Relaxed structures: Immm RbO(011) on Fd-3m Si(111)

4 cells of RbO(011) on 6 of Si(111), with [31-1] along [10-1]; the film is strained by +1.7% and −1.2% in the plane and +0.0% along its normal. The learned potential PET-MAD placed the film on the substrate, for up to three pairs of terminations. DFT then relaxed up to 6 Å on each side of the interface, with the rest of the substrate held and the rest of the film rigid, and the same atoms of each slab alone.

The interface (6 H, 32 O, 32 Rb and 96 Si atoms), relaxed in r2SCAN+rVV10:
166
Lattice="-7.6806 0 0 1.9202 -9.9774 0 0 0 57.6" pbc="T T F"
H -5.749 -9.972 7.112
H -1.909 -9.972 7.112
H -3.829 -6.646 7.112
H 0.012 -6.646 7.112
H -5.749 -3.32 7.112
H -1.909 -3.32 7.112
Si -5.752 -9.973 8.606
Si -1.912 -9.973 8.606
Si -3.832 -6.648 8.606
Si 0.009 -6.648 8.606
Si -5.752 -3.322 8.606
Si -1.912 -3.322 8.606
Si -3.833 -8.866 9.362
Si 0.008 -8.866 9.362
Si -5.753 -5.54 9.362
Si -1.913 -5.54 9.362
Si -3.833 -2.215 9.362
Si 0.008 -2.215 9.362
Si -3.831 -8.865 11.711
Si 0.009 -8.865 11.711
Si -5.751 -5.539 11.711
Si -1.911 -5.539 11.711
Si -3.831 -2.214 11.711
Si 0.009 -2.214 11.711
Si -5.751 -7.757 12.49
Si -1.911 -7.757 12.49
Si -3.831 -4.431 12.49
Si 0.01 -4.431 12.49
Si -5.751 -1.106 12.49
Si -1.911 -1.106 12.49
Si -5.76 -7.76 14.837
Si -1.92 -7.76 14.837
Si -3.84 -4.434 14.837
Si 0 -4.434 14.837
Si -5.76 -1.109 14.837
Si -1.92 -1.109 14.837
Si -3.84 -6.652 15.621
Si 0 -6.652 15.621
Si -5.76 -3.326 15.621
Si -1.92 -3.326 15.621
Si -3.84 0 15.621
Si 0 0 15.621
Si -3.84 -6.652 17.973
Si 0 -6.652 17.973
Si -5.76 -3.326 17.973
Si -1.92 -3.326 17.973
Si -3.84 0 17.973
Si 0 0 17.973
Si -3.84 -8.869 18.756
Si 0 -8.869 18.756
Si -5.76 -5.543 18.756
Si -1.92 -5.543 18.756
Si -3.84 -2.217 18.756
Si 0 -2.217 18.756
Si -3.84 -8.869 21.108
Si 0 -8.869 21.108
Si -5.76 -5.543 21.108
Si -1.92 -5.543 21.108
Si -3.84 -2.217 21.108
Si 0 -2.217 21.108
Si -5.76 -7.76 21.892
Si -1.92 -7.76 21.892
Si -3.84 -4.434 21.892
Si 0 -4.434 21.892
Si -5.76 -1.109 21.892
Si -1.92 -1.109 21.892
Si -5.76 -7.76 24.244
Si -1.92 -7.76 24.244
Si -3.84 -4.434 24.244
Si 0 -4.434 24.244
Si -5.76 -1.109 24.244
Si -1.92 -1.109 24.244
Si -3.84 -6.652 25.028
Si 0 -6.652 25.028
Si -5.76 -3.326 25.028
Si -1.92 -3.326 25.028
Si -3.84 0 25.028
Si 0 0 25.028
Si 1.906 -9.966 27.388
Si -3.835 -6.663 27.402
Si -0.008 -6.674 27.392
Si -5.77 -3.334 27.382
Si -1.938 -3.338 27.382
Si -3.846 -0.003 27.386
Si -0.016 -2.215 28.131
Si -3.848 -8.889 28.187
Si -0.012 -8.879 28.202
Si -5.772 -5.555 28.155
Si -1.908 -5.541 28.185
Si -3.861 -2.217 28.161
Si -3.756 -2.264 30.535
Si -0.141 -2.159 30.52
Si -0.101 -8.937 30.563
Si -3.767 -8.805 30.604
Si -5.678 -5.553 30.552
Si -2.011 -5.627 30.582
Si -0.024 -4.466 30.73
Si -5.756 -1.124 30.76
Si -5.812 -7.806 31.085
Si -3.836 -4.414 31.455
Si -1.886 -7.764 31.565
Si -1.979 -1.112 31.555
Rb -4.039 -6.593 34.331
Rb -0.755 -4.029 34.258
Rb -4.902 -1.606 34.307
Rb 0.256 -9.021 34.36
O 0.022 -1.431 35.144
O -2.444 -8.92 35.227
O 0.922 -6.383 35.163
O -3.395 -3.871 35.222
O -6.162 -7.197 36.221
O -2.767 -4.712 36.225
O -7.073 -2.246 36.202
O -1.838 -9.736 36.269
Rb -4.61 -9.502 36.739
Rb -1.236 -6.982 36.738
Rb -5.556 -4.499 36.74
Rb -2.141 -1.981 36.742
Rb -1.774 -9.703 39.086
Rb -6.094 -7.205 39.073
Rb -2.734 -4.709 39.078
Rb -7.046 -2.22 39.078
O -4.5 -9.499 39.617
O -1.14 -7.005 39.617
O -5.46 -4.511 39.617
O -2.1 -2.016 39.617
O -0.578 -7.8 40.778
O -4.899 -5.305 40.778
O -1.538 -2.811 40.778
O -5.859 -0.316 40.778
Rb -3.306 -7.594 41.309
Rb 0.054 -5.1 41.309
Rb -4.266 -2.606 41.309
Rb -0.906 -0.111 41.309
Rb -0.537 -7.845 43.629
Rb -4.858 -5.35 43.629
Rb -1.497 -2.856 43.629
Rb -5.818 -0.362 43.629
O -3.254 -7.637 44.16
O 0.106 -5.143 44.16
O -4.214 -2.648 44.16
O -0.854 -0.154 44.16
O -2.692 -8.432 45.321
O 0.668 -5.937 45.321
O -3.652 -3.443 45.321
O -0.292 -0.949 45.321
Rb -5.42 -8.226 45.852
Rb -2.06 -5.732 45.852
Rb -6.38 -3.238 45.852
Rb -3.02 -0.743 45.852
Rb -2.659 -8.457 48.176
Rb 0.702 -5.963 48.176
Rb -3.619 -3.468 48.176
Rb -0.258 -0.974 48.176
O -5.399 -8.268 48.716
O -2.039 -5.773 48.716
O -6.359 -3.279 48.716
O -2.999 -0.784 48.716
O -4.806 -9.061 49.861
O -1.446 -6.567 49.861
O -5.766 -4.073 49.861
O -2.406 -1.578 49.861
Rb 0.154 -8.884 50.414
Rb -4.166 -6.389 50.414
Rb -0.806 -3.895 50.414
Rb -5.126 -1.401 50.414

The strained slab of Immm RbO(011) alone (32 O and 32 Rb atoms), relaxed in r2SCAN+rVV10:
64
Lattice="-7.6806 0 0 1.9202 -9.9774 0 0 0 30.24" pbc="T T F"
Rb 0.238 -9.075 7.181
Rb -4.082 -6.581 7.181
Rb -0.722 -4.086 7.181
Rb -5.042 -1.591 7.181
O -2.491 -8.878 7.762
O 0.869 -6.384 7.761
O -3.451 -3.889 7.761
O -0.091 -1.395 7.762
O -1.874 -9.718 8.852
O -6.195 -7.225 8.851
O -2.835 -4.73 8.85
O -7.155 -2.236 8.851
Rb -4.624 -9.494 9.428
Rb -1.264 -6.998 9.428
Rb -5.585 -4.505 9.427
Rb -2.224 -2.01 9.428
Rb -1.788 -9.681 11.74
Rb -6.108 -7.187 11.74
Rb -2.748 -4.693 11.74
Rb -7.068 -2.199 11.74
O -4.512 -9.477 12.27
O -1.151 -6.983 12.27
O -5.472 -4.489 12.27
O -2.112 -1.994 12.27
O -0.59 -7.777 13.431
O -4.91 -5.283 13.431
O -1.55 -2.789 13.431
O -5.87 -0.294 13.431
Rb -3.318 -7.572 13.961
Rb 0.042 -5.078 13.961
Rb -4.278 -2.583 13.961
Rb -0.918 -0.089 13.961
Rb -0.549 -7.823 16.281
Rb -4.87 -5.328 16.281
Rb -1.509 -2.834 16.281
Rb -5.829 -0.34 16.281
O -3.266 -7.615 16.812
O 0.095 -5.121 16.812
O -4.226 -2.626 16.812
O -0.865 -0.132 16.812
O -2.704 -8.409 17.973
O 0.656 -5.915 17.973
O -3.664 -3.421 17.973
O -0.304 -0.926 17.973
Rb -5.432 -8.204 18.504
Rb -2.072 -5.71 18.504
Rb -6.392 -3.216 18.504
Rb -3.032 -0.721 18.504
Rb -2.67 -8.435 20.828
Rb 0.69 -5.94 20.828
Rb -3.63 -3.446 20.828
Rb -0.27 -0.952 20.828
O -5.411 -8.245 21.368
O -2.05 -5.751 21.368
O -6.371 -3.257 21.368
O -3.01 -0.762 21.368
O -4.818 -9.039 22.514
O -1.458 -6.545 22.514
O -5.778 -4.051 22.514
O -2.418 -1.556 22.514
Rb 0.143 -8.862 23.066
Rb -4.178 -6.367 23.066
Rb -0.817 -3.873 23.066
Rb -5.138 -1.379 23.066
